Relaxed crystal structures

LiCl (P63mc), relaxed in HSE06+D3:
{"group": "P6_3mc", "cell": {"a": 3.822, "c": 6.1}, "sites": [["Li", "2b", "1/3", "2/3", 0], ["Cl", "2b", "1/3", "2/3", 0.382]]}

LiBr (P63mc), relaxed in HSE06+D3:
{"group": "P6_3mc", "cell": {"a": 4.063, "c": 6.539}, "sites": [["Li", "2b", "1/3", "2/3", 0], ["Br", "2b", "1/3", "2/3", 0.3794]]}

HgSe (P63mc), relaxed in HSE06+D3:
{"group": "P6_3mc", "cell": {"a": 4.298, "c": 7.048}, "sites": [["Hg", "2b", "1/3", "2/3", 0], ["Se", "2b", "1/3", "2/3", 0.3747]]}

MgS (P63mc), relaxed in HSE06+D3:
{"group": "P6_3mc", "cell": {"a": 3.984, "c": 6.349}, "sites": [["Mg", "2b", "1/3", "2/3", 0], ["S", "2b", "1/3", "2/3", 0.3822]]}
